Relaxed point defects in Ba3Ir2Ga3 (Cmcm)

Each is one defect in a periodic cell, named by the atoms that it adds and removes. Nearby atoms may have rearranged, and its site needn't be the most stable one. Unless it was free, the lattice is the bulk crystal's, which may come from another functional.

One Ba vacancy (Ba29Ga30Ir20), relaxed in r2SCAN:
79
Lattice="-10.8485 -6.3458 0 21.697 0 0 0 0 15.7057" pbc="T T T"
Ga 10.849 -4.178 0.597
Ga -6.512 -4.098 0.588
Ga 6.512 -4.098 0.588
Ga -2.188 -3.982 0.63
Ga 2.188 -3.982 0.63
Ba 10.849 -0.878 1.544
Ir 8.722 -3.485 1.628
Ir 12.976 -3.485 1.628
Ba 6.534 -0.904 1.632
Ba 15.163 -0.904 1.632
Ir 0 -3.456 1.723
Ir -4.366 -3.388 1.728
Ir 4.366 -3.388 1.728
Ba 2.076 -0.653 1.745
Ba 19.621 -0.653 1.745
Ba -2.21 -4.674 3.926
Ba 2.21 -4.674 3.926
Ba -6.547 -4.57 3.926
Ba 6.547 -4.57 3.926
Ga 9.351 -2.758 3.926
Ga 12.346 -2.758 3.926
Ga 0 -2.304 3.926
Ga 4.315 -2.136 3.926
Ga 17.382 -2.136 3.926
Ir 0 -3.456 6.13
Ir -4.366 -3.388 6.125
Ir 4.366 -3.388 6.125
Ba 2.076 -0.653 6.107
Ba 19.621 -0.653 6.107
Ir 8.722 -3.485 6.225
Ir 12.976 -3.485 6.225
Ba 6.534 -0.904 6.22
Ba 15.163 -0.904 6.22
Ba 10.849 -0.878 6.308
Ga -2.188 -3.982 7.223
Ga 2.188 -3.982 7.223
Ga 10.849 -4.178 7.256
Ga -6.512 -4.098 7.265
Ga 6.512 -4.098 7.265
Ga 0 -2.207 8.403
Ga 4.28 -2.215 8.418
Ga 17.417 -2.215 8.418
Ga 8.646 -2.284 8.507
Ga 13.051 -2.284 8.507
Ba 0 -5.471 9.447
Ba -8.667 -5.549 9.486
Ba -4.327 -5.489 9.462
Ba 4.327 -5.489 9.462
Ba 8.667 -5.549 9.486
Ir -2.135 -2.882 9.567
Ir 2.135 -2.882 9.567
Ir 6.448 -2.894 9.565
Ir 10.849 -2.928 9.559
Ir 15.249 -2.894 9.565
Ga -6.489 -4.133 11.779
Ga -2.138 -4.139 11.779
Ga 2.138 -4.139 11.779
Ga 6.489 -4.133 11.779
Ga 10.849 -4.146 11.779
Ba 0 -1.663 11.779
Ba 4.319 -1.683 11.779
Ba 8.685 -1.687 11.779
Ba 13.012 -1.687 11.779
Ba 17.378 -1.683 11.779
Ir -2.135 -2.882 13.992
Ir 2.135 -2.882 13.992
Ir 6.448 -2.894 13.993
Ir 10.849 -2.928 14
Ir 15.249 -2.894 13.993
Ba -8.667 -5.549 14.072
Ba -4.327 -5.489 14.096
Ba 0 -5.471 14.112
Ba 4.327 -5.489 14.096
Ba 8.667 -5.549 14.072
Ga 8.646 -2.284 15.052
Ga 13.051 -2.284 15.052
Ga 4.28 -2.215 15.141
Ga 17.417 -2.215 15.141
Ga 0 -2.207 15.155

One interstitial H atom (Ba18Ga18HIr12), relaxed in r2SCAN with the lattice free:
49
Lattice="6.4824 -6.4127 -0.011 12.9648 0 0 25.9296 0.0279 15.7093" pbc="T T T"
Ga 15.13 -4.174 0.554
Ga 6.443 -4.063 0.557
Ga 10.852 -4.063 0.557
Ba 15.13 -0.911 1.556
Ba 6.514 -0.8 1.618
Ba 10.781 -0.8 1.618
Ir 8.648 -3.536 1.69
Ir 12.993 -3.467 1.716
Ir 17.267 -3.467 1.716
H 21.612 -4.951 2.582
Ba 15.13 -4.659 3.929
Ba 19.403 -4.703 3.933
Ba 23.822 -4.703 3.933
Ga 12.953 -2.181 3.912
Ga 17.307 -2.181 3.912
Ga 21.612 -2.231 3.898
Ir 17.284 -3.405 6.142
Ir 21.612 -3.42 6.131
Ir 25.941 -3.405 6.142
Ba 15.13 -0.8 6.195
Ba 19.471 -0.831 6.222
Ba 23.754 -0.831 6.222
Ga 19.449 -4.094 7.249
Ga 23.776 -4.094 7.249
Ga 28.095 -4.094 7.259
Ga 21.612 -2.282 8.448
Ga 17.287 -2.266 8.45
Ga 25.938 -2.266 8.45
Ba 21.612 -5.577 9.468
Ba 25.932 -5.564 9.462
Ba 30.257 -5.564 9.462
Ir 19.449 -2.952 9.557
Ir 23.776 -2.952 9.557
Ir 28.095 -2.942 9.562
Ga 23.777 -4.207 11.755
Ga 28.095 -4.181 11.771
Ga 32.413 -4.207 11.755
Ba 21.612 -1.723 11.76
Ba 25.929 -1.714 11.79
Ba 30.26 -1.714 11.79
Ba 30.248 -5.588 14.029
Ba 38.906 -5.588 14.029
Ir 28.095 -2.935 13.981
Ir 32.442 -2.916 13.956
Ir 36.712 -2.916 13.956
Ba 34.577 -5.497 14.073
Ga 30.282 -2.324 15.095
Ga 38.873 -2.324 15.095
Ga 34.577 -2.221 15.168

One Ga vacancy (Ba30Ga29Ir20, net moment 0.9 μB), relaxed in r2SCAN:
79
Lattice="-10.8485 -6.3458 0 21.697 0 0 0 0 15.7057" pbc="T T T"
Ga -2.318 -4.123 0.535
Ga 2.318 -4.123 0.535
Ga -6.549 -4.051 0.594
Ga 6.549 -4.051 0.594
Ga 10.849 -4.108 0.598
Ir 0 -3.727 1.293
Ba 2.116 -0.908 1.608
Ba 19.581 -0.908 1.608
Ba 10.849 -0.793 1.63
Ir -4.393 -3.399 1.723
Ir 4.393 -3.399 1.723
Ir 8.7 -3.417 1.734
Ir 12.997 -3.417 1.734
Ba 6.54 -0.75 1.658
Ba 15.157 -0.75 1.658
Ba -6.545 -4.613 3.926
Ba 6.545 -4.613 3.926
Ba 10.849 -4.602 3.926
Ba -1.957 -4.336 3.926
Ba 1.957 -4.336 3.926
Ga 4.346 -2.129 3.926
Ga 8.698 -2.121 3.926
Ga 12.999 -2.121 3.926
Ga 17.352 -2.129 3.926
Ir -4.393 -3.399 6.13
Ir 4.393 -3.399 6.13
Ir 8.7 -3.417 6.119
Ir 12.997 -3.417 6.119
Ba 2.116 -0.908 6.245
Ba 19.581 -0.908 6.245
Ba 10.849 -0.793 6.222
Ba 6.54 -0.75 6.195
Ba 15.157 -0.75 6.195
Ir 0 -3.727 6.559
Ga -6.549 -4.051 7.258
Ga -2.318 -4.123 7.318
Ga 2.318 -4.123 7.318
Ga 6.549 -4.051 7.258
Ga 10.849 -4.108 7.255
Ga 4.382 -2.283 8.444
Ga 8.7 -2.283 8.434
Ga 12.997 -2.283 8.434
Ga 17.315 -2.283 8.444
Ga 0 -2.257 8.571
Ba 0 -5.491 9.444
Ba -8.689 -5.556 9.482
Ba -4.412 -5.557 9.514
Ba 4.412 -5.557 9.514
Ba 8.689 -5.556 9.482
Ir 10.849 -2.952 9.569
Ir -2.214 -2.898 9.602
Ir 2.214 -2.898 9.602
Ir 6.546 -2.902 9.579
Ir 15.151 -2.902 9.579
Ga -6.554 -4.155 11.779
Ga -2.218 -4.171 11.779
Ga 2.218 -4.171 11.779
Ga 6.554 -4.155 11.779
Ga 10.849 -4.185 11.779
Ba 0 -1.718 11.779
Ba 4.358 -1.713 11.779
Ba 8.719 -1.695 11.779
Ba 12.978 -1.695 11.779
Ba 17.339 -1.713 11.779
Ba -4.412 -5.557 14.045
Ba 4.412 -5.557 14.045
Ir 10.849 -2.952 13.99
Ir -2.214 -2.898 13.957
Ir 2.214 -2.898 13.957
Ir 6.546 -2.902 13.98
Ir 15.151 -2.902 13.98
Ba -8.689 -5.556 14.077
Ba 8.689 -5.556 14.077
Ba 0 -5.491 14.115
Ga 0 -2.257 14.988
Ga 4.382 -2.283 15.114
Ga 8.7 -2.283 15.125
Ga 12.997 -2.283 15.125
Ga 17.315 -2.283 15.114
